Relaxed crystal structures

Zn3MnS4 (Pmc21), relaxed in r2SCAN:
{"group": "Pmc2_1", "cell": {"a": 3.821, "b": 13.352, "c": 6.285}, "sites": [["Mn", "2a", 0, 0.0834, 0], ["Zn", "2a", 0, 0.5824, -0.0008], ["Zn", "2b", 0.5, 0.3365, -0.0008], ["Zn", "2b", 0.5, 0.8279, 0], ["S", "2a", 0, 0.0878, 0.3811], ["S", "2a", 0, 0.582, 0.3722], ["S", "2b", 0.5, 0.336, 0.3721], ["S", "2b", 0.5, 0.8277, 0.3716]]}

MnZnGe2As4 (Pmc21), relaxed in r2SCAN:
{"group": "Pmc2_1", "cell": {"a": 3.934, "b": 14.113, "c": 6.612}, "sites": [["Mn", "2a", 0, 0.084, 0], ["Zn", "2a", 0, 0.5855, 0.0022], ["Ge", "2b", 0.5, 0.3332, -0.002], ["Ge", "2b", 0.5, 0.8236, -0.0034], ["As", "2a", 0, 0.087, 0.3798], ["As", "2a", 0, 0.5791, 0.3738], ["As", "2b", 0.5, 0.3372, 0.369], ["As", "2b", 0.5, 0.8271, 0.3671]]}

Ba2Mn2GeAs3 (Pm), relaxed in r2SCAN:
{"group": "Pm", "cell": {"a": 8.305, "b": 4.081, "c": 12.184, "beta": 99.66}, "sites": [["Mn", "1a", 0, 0, 0], ["Mn", "1a", 0.5054, 0, -0.0019], ["Mn", "1b", 0.2528, 0.5, -0.0047], ["Mn", "1b", 0.7517, 0.5, -0.0012], ["As", "1a", 0.2848, 0, 0.1199], ["As", "1a", 0.7812, 0, 0.124], ["As", "1b", 0.9655, 0.5, 0.8737], ["As", "1b", 0.4779, 0.5, 0.8718], ["Ba", "1b", 0.0722, 0.5, 0.2782], ["Ba", "1b", 0.5745, 0.5, 0.2866], ["As", "1a", 0.3603, 0, 0.4384], ["As", "1a", 0.8647, 0, 0.4404], ["Ge", "1b", 0.3112, 0.5, 0.5501], ["Ge", "1b", 0.9709, 0.5, 0.5513], ["Ba", "1a", 0.1875, 0, 0.7389], ["Ba", "1a", 0.6755, 0, 0.6904]]}

Tl4MnS3 (P3m1), relaxed in r2SCAN:
{"group": "P3m1", "cell": {"a": 4.085, "c": 32.802}, "sites": [["Mn", "1c", "2/3", "1/3", 0.0305], ["Mn", "1b", "1/3", "2/3", 0.9693], ["S", "1b", "1/3", "2/3", 0.0447], ["S", "1c", "2/3", "1/3", 0.9551], ["Tl", "1a", 0, 0, 0.1469], ["S", "1c", "2/3", "1/3", 0.1993], ["Tl", "1b", "1/3", "2/3", 0.2513], ["Tl", "1a", 0, 0, 0.3489], ["S", "1c", "2/3", "1/3", 0.401], ["Tl", "1b", "1/3", "2/3", 0.453], ["Tl", "1a", 0, 0, 0.5503], ["S", "1c", "2/3", "1/3", 0.6024], ["Tl", "1b", "1/3", "2/3", 0.6546], ["Tl", "1c", "2/3", "1/3", 0.7485], ["S", "1b", "1/3", "2/3", 0.8006], ["Tl", "1a", 0, 0, 0.853]]}

Zn3MnS4 (P3m1), relaxed in r2SCAN:
{"group": "P3m1", "cell": {"a": 3.826, "c": 25.274}, "sites": [["Mn", "1b", "1/3", "2/3", 0], ["S", "1b", "1/3", "2/3", 0.0949], ["Mn", "1c", "2/3", "1/3", 0.13], ["S", "1c", "2/3", "1/3", 0.2254], ["Zn", "1b", "1/3", "2/3", 0.2567], ["S", "1b", "1/3", "2/3", 0.3491], ["Zn", "1c", "2/3", "1/3", 0.3798], ["S", "1c", "2/3", "1/3", 0.4723], ["Zn", "1b", "1/3", "2/3", 0.5029], ["S", "1b", "1/3", "2/3", 0.5954], ["Zn", "1c", "2/3", "1/3", 0.6261], ["S", "1c", "2/3", "1/3", 0.7186], ["Zn", "1b", "1/3", "2/3", 0.7493], ["S", "1b", "1/3", "2/3", 0.8418], ["Zn", "1c", "2/3", "1/3", 0.8724], ["S", "1c", "2/3", "1/3", 0.9648]]}

Zn3MnTe4 (R3m), relaxed in r2SCAN:
{"group": "R3m", "cell": {"a": 4.347, "c": 85.769}, "sites": [["Mn", "3a", 0, 0, 0], ["Te", "3a", 0, 0, 0.0318], ["Mn", "3a", 0, 0, 0.3769], ["Te", "3a", 0, 0, 0.4088], ["Zn", "3a", 0, 0, 0.7524], ["Te", "3a", 0, 0, 0.7833], ["Zn", "3a", 0, 0, 0.1267], ["Te", "3a", 0, 0, 0.1576], ["Zn", "3a", 0, 0, 0.5011], ["Te", "3a", 0, 0, 0.5319], ["Zn", "3a", 0, 0, 0.8754], ["Te", "3a", 0, 0, 0.9063], ["Zn", "3a", 0, 0, 0.2498], ["Te", "3a", 0, 0, 0.2806], ["Zn", "3a", 0, 0, 0.624], ["Te", "3a", 0, 0, 0.6549]]}

Tl4MnS3 (P-3m1), relaxed in r2SCAN:
{"group": "P-3m1", "cell": {"a": 3.895, "c": 16.883}, "sites": [["Mn", "1a", 0, 0, 0], ["S", "2d", "1/3", "2/3", 0.0816], ["Tl", "2d", "1/3", "2/3", 0.8085], ["Tl", "2d", "1/3", "2/3", 0.3941], ["S", "1b", 0, 0, 0.5]]}

Tl4MnS3 (P3m1), relaxed in r2SCAN:
{"group": "P3m1", "cell": {"a": 4.055, "c": 15.945}, "sites": [["Mn", "1a", 0, 0, 0], ["S", "1a", 0, 0, 0.1428], ["S", "1b", "1/3", "2/3", 0.9417], ["Tl", "1b", "1/3", "2/3", 0.237], ["Tl", "1c", "2/3", "1/3", 0.4164], ["S", "1a", 0, 0, 0.5336], ["Tl", "1b", "1/3", "2/3", 0.6333], ["Tl", "1c", "2/3", "1/3", 0.8162]]}
